Relaxed structures from a DFT study of these cases:
- a 2-atom Sn cluster on bare TiN(100)
- a single Sn adatom on bare TiN(100)
- a 3-atom Sn cluster on bare TiN(100)
- a 4-atom Sn cluster on bare TiN(100)
- a 5-atom Sn cluster on bare TiN(100)
- a 6-atom Sn cluster on bare TiN(100)

They can include metastable forms and reference structures, such as a clean host or a free molecule. Learned potentials proposed many of the starting structures, and made any amorphous part.

A slab (N52Sn6Ti52), relaxed in PBEsol with the first 52 atoms held:
110
Lattice="10.77 0 0 0 10.77 0 0 0 24.9" pbc="T T F"
N 0 0 2
Ti 2.071 0.414 2
N 4.142 0.828 2
Ti 6.214 1.243 2
N 8.285 1.657 2
Ti 10.356 2.071 2
N 1.657 2.485 2
Ti 3.728 2.9 2
N 5.799 3.314 2
Ti 7.87 3.728 2
N 9.942 4.142 2
Ti 1.243 4.556 2
N 3.314 4.971 2
Ti 5.385 5.385 2
N 7.456 5.799 2
Ti 9.527 6.214 2
N 0.828 6.628 2
Ti 2.9 7.042 2
N 4.971 7.456 2
Ti 7.042 7.87 2
N 9.113 8.285 2
Ti 0.414 8.699 2
N 2.485 9.113 2
Ti 4.556 9.527 2
N 6.628 9.942 2
Ti 8.699 10.356 2
Ti 0 0 4.112
N 2.071 0.414 4.112
Ti 4.142 0.828 4.112
N 6.214 1.243 4.112
Ti 8.285 1.657 4.112
N 10.356 2.071 4.112
Ti 1.657 2.485 4.112
N 3.728 2.9 4.112
Ti 5.799 3.314 4.112
N 7.87 3.728 4.112
Ti 9.942 4.142 4.112
N 1.243 4.556 4.112
Ti 3.314 4.971 4.112
N 5.385 5.385 4.112
Ti 7.456 5.799 4.112
N 9.527 6.214 4.112
Ti 0.828 6.628 4.112
N 2.9 7.042 4.112
Ti 4.971 7.456 4.112
N 7.042 7.87 4.112
Ti 9.113 8.285 4.112
N 0.414 8.699 4.112
Ti 2.485 9.113 4.112
N 4.556 9.527 4.112
Ti 6.628 9.942 4.112
N 8.699 10.356 4.112
N 10.763 0.003 6.242
Ti 2.071 0.418 6.24
N 4.141 0.824 6.224
Ti 6.213 1.246 6.208
N 8.285 1.659 6.232
Ti 10.359 2.063 6.207
N 1.66 2.484 6.244
Ti 3.737 2.893 6.23
N 5.803 3.312 6.224
Ti 7.864 3.721 6.203
N 9.944 4.145 6.22
Ti 1.255 4.55 6.197
N 3.319 4.967 6.241
Ti 5.388 5.371 6.233
N 7.457 5.798 6.228
Ti 9.524 6.224 6.187
N 0.827 6.631 6.218
Ti 2.901 7.032 6.2
N 4.969 7.454 6.23
Ti 7.038 7.871 6.206
N 9.108 8.291 6.238
Ti 0.409 8.716 6.209
N 2.482 9.113 6.233
Ti 4.559 9.531 6.204
N 6.625 9.943 6.232
Ti 8.684 10.37 6.25
N 6.216 1.24 8.245
Ti 9.953 4.155 8.199
Ti 7.509 5.795 8.236
Ti 0.814 6.628 8.198
Ti 4.975 7.487 8.228
Ti 9.105 8.254 8.233
Ti 2.492 9.054 8.238
Ti 10.754 0.003 8.262
N 2.07 0.422 8.324
Ti 4.175 0.801 8.276
Ti 8.27 1.726 8.292
N 10.355 2.096 8.333
Ti 1.623 2.518 8.259
Ti 5.829 3.279 8.277
N 7.905 3.763 8.299
Ti 3.278 5.002 8.256
N 5.379 5.376 8.316
N 7.038 7.87 8.321
N 0.402 8.683 8.334
N 4.54 9.484 8.309
Ti 6.574 9.942 8.288
N 8.694 10.358 8.343
N 3.73 2.899 8.363
N 1.235 4.567 8.364
N 9.529 6.221 8.362
N 2.886 7.042 8.354
Sn 2.1 0.242 10.586
Sn 5.586 5.384 10.574
Sn 8.444 10.574 10.586
Sn 3.853 2.807 10.779
Sn 6.969 2.625 11.083
Sn 5.21 10.764 11.074

A slab (N52Sn6Ti52), relaxed in RPBE with the first 52 atoms held:
110
Lattice="10.77 0 0 0 10.77 0 0 0 24.9" pbc="T T F"
N 0 0 2
Ti 2.071 0.414 2
N 4.142 0.828 2
Ti 6.214 1.243 2
N 8.285 1.657 2
Ti 10.356 2.071 2
N 1.657 2.485 2
Ti 3.728 2.9 2
N 5.799 3.314 2
Ti 7.87 3.728 2
N 9.942 4.142 2
Ti 1.243 4.556 2
N 3.314 4.971 2
Ti 5.385 5.385 2
N 7.456 5.799 2
Ti 9.527 6.214 2
N 0.828 6.628 2
Ti 2.9 7.042 2
N 4.971 7.456 2
Ti 7.042 7.87 2
N 9.113 8.285 2
Ti 0.414 8.699 2
N 2.485 9.113 2
Ti 4.556 9.527 2
N 6.628 9.942 2
Ti 8.699 10.356 2
Ti 0 0 4.112
N 2.071 0.414 4.112
Ti 4.142 0.828 4.112
N 6.214 1.243 4.112
Ti 8.285 1.657 4.112
N 10.356 2.071 4.112
Ti 1.657 2.485 4.112
N 3.728 2.9 4.112
Ti 5.799 3.314 4.112
N 7.87 3.728 4.112
Ti 9.942 4.142 4.112
N 1.243 4.556 4.112
Ti 3.314 4.971 4.112
N 5.385 5.385 4.112
Ti 7.456 5.799 4.112
N 9.527 6.214 4.112
Ti 0.828 6.628 4.112
N 2.9 7.042 4.112
Ti 4.971 7.456 4.112
N 7.042 7.87 4.112
Ti 9.113 8.285 4.112
N 0.414 8.699 4.112
Ti 2.485 9.113 4.112
N 4.556 9.527 4.112
Ti 6.628 9.942 4.112
N 8.699 10.356 4.112
N 0.001 0.003 6.285
Ti 2.086 0.437 6.286
N 4.141 0.833 6.299
Ti 6.191 1.255 6.29
N 8.283 1.659 6.291
Ti 10.365 2.075 6.279
N 1.662 2.487 6.315
Ti 3.732 2.902 6.3
N 5.797 3.313 6.302
Ti 7.854 3.722 6.275
N 9.943 4.141 6.285
Ti 1.265 4.544 6.286
N 3.315 4.966 6.299
Ti 5.373 5.365 6.291
N 7.454 5.795 6.29
Ti 9.523 6.209 6.274
N 0.829 6.626 6.285
Ti 2.905 7.033 6.268
N 4.97 7.452 6.298
Ti 7.036 7.867 6.283
N 9.109 8.285 6.282
Ti 0.412 8.702 6.269
N 2.485 9.115 6.286
Ti 4.558 9.532 6.271
N 6.624 9.944 6.299
Ti 8.688 10.361 6.279
Ti 10.769 0.007 8.315
Ti 8.282 1.656 8.341
Ti 9.95 4.14 8.317
Ti 7.456 5.798 8.343
Ti 0.827 6.63 8.314
Ti 9.108 8.285 8.309
Ti 2.484 9.116 8.313
N 2.057 0.398 8.43
Ti 4.136 0.826 8.427
N 6.231 1.238 8.384
Ti 1.672 2.489 8.444
N 3.742 2.903 8.392
N 7.89 3.732 8.423
N 1.225 4.568 8.429
Ti 3.306 4.971 8.428
N 5.398 5.394 8.386
N 2.883 7.055 8.436
Ti 4.968 7.456 8.351
N 4.546 9.508 8.446
Ti 6.624 9.934 8.355
N 10.353 2.07 8.468
Ti 5.797 3.313 8.481
N 9.529 6.217 8.469
N 7.045 7.875 8.479
N 0.409 8.7 8.466
N 8.704 10.351 8.469
Sn 5.67 1.125 11.116
Sn 4.861 5.295 11.111
Sn 2.639 1.167 11.415
Sn 2.067 4.106 11.412
Sn 7.217 3.588 11.502
Sn 4.394 3.04 13.239

A slab (N52Sn6Ti52), relaxed in PBEsol with the first 52 atoms held:
110
Lattice="10.77 0 0 0 10.77 0 0 0 24.9" pbc="T T F"
N 0 0 2
Ti 2.071 0.414 2
N 4.142 0.828 2
Ti 6.214 1.243 2
N 8.285 1.657 2
Ti 10.356 2.071 2
N 1.657 2.485 2
Ti 3.728 2.9 2
N 5.799 3.314 2
Ti 7.87 3.728 2
N 9.942 4.142 2
Ti 1.243 4.556 2
N 3.314 4.971 2
Ti 5.385 5.385 2
N 7.456 5.799 2
Ti 9.527 6.214 2
N 0.828 6.628 2
Ti 2.9 7.042 2
N 4.971 7.456 2
Ti 7.042 7.87 2
N 9.113 8.285 2
Ti 0.414 8.699 2
N 2.485 9.113 2
Ti 4.556 9.527 2
N 6.628 9.942 2
Ti 8.699 10.356 2
Ti 0 0 4.112
N 2.071 0.414 4.112
Ti 4.142 0.828 4.112
N 6.214 1.243 4.112
Ti 8.285 1.657 4.112
N 10.356 2.071 4.112
Ti 1.657 2.485 4.112
N 3.728 2.9 4.112
Ti 5.799 3.314 4.112
N 7.87 3.728 4.112
Ti 9.942 4.142 4.112
N 1.243 4.556 4.112
Ti 3.314 4.971 4.112
N 5.385 5.385 4.112
Ti 7.456 5.799 4.112
N 9.527 6.214 4.112
Ti 0.828 6.628 4.112
N 2.9 7.042 4.112
Ti 4.971 7.456 4.112
N 7.042 7.87 4.112
Ti 9.113 8.285 4.112
N 0.414 8.699 4.112
Ti 2.485 9.113 4.112
N 4.556 9.527 4.112
Ti 6.628 9.942 4.112
N 8.699 10.356 4.112
N 0.005 0.002 6.225
Ti 2.083 0.432 6.213
N 4.139 0.829 6.223
Ti 6.198 1.23 6.213
N 8.284 1.659 6.235
Ti 10.365 2.076 6.213
Ti 3.719 2.899 6.212
N 5.797 3.314 6.247
Ti 7.872 3.723 6.232
N 9.946 4.141 6.233
Ti 1.253 4.546 6.222
N 3.31 4.968 6.222
Ti 5.369 5.393 6.215
N 7.454 5.794 6.235
Ti 9.522 6.205 6.204
N 0.828 6.627 6.224
Ti 2.904 7.038 6.198
N 4.971 7.458 6.225
Ti 7.041 7.868 6.212
N 9.114 8.286 6.219
Ti 0.414 8.699 6.194
N 2.484 9.116 6.222
Ti 4.559 9.525 6.203
N 6.629 9.938 6.227
Ti 8.695 10.367 6.204
N 1.659 2.487 6.251
Ti 0.015 0.004 8.207
Ti 8.324 1.621 8.247
Ti 9.985 4.143 8.23
Ti 7.483 5.849 8.249
Ti 0.824 6.637 8.208
Ti 4.956 7.496 8.234
Ti 9.124 8.296 8.199
Ti 2.479 9.109 8.207
Ti 6.642 9.899 8.234
N 2.055 0.391 8.326
Ti 4.116 0.791 8.263
N 6.218 1.24 8.29
Ti 1.69 2.489 8.312
N 3.752 2.905 8.269
Ti 5.738 3.301 8.263
N 7.869 3.727 8.338
N 1.221 4.571 8.341
Ti 3.276 4.994 8.262
N 5.38 5.383 8.297
N 2.885 7.058 8.329
N 0.416 8.699 8.348
N 4.548 9.514 8.34
N 8.719 10.347 8.344
N 10.362 2.063 8.356
N 9.534 6.225 8.351
N 7.056 7.88 8.355
Sn 6.128 0.974 10.624
Sn 5.241 5.627 10.621
Sn 7.767 3.697 10.677
Sn 3.054 1.307 11.117
Sn 2.511 4.214 11.1
Sn 5.062 3.185 12.341
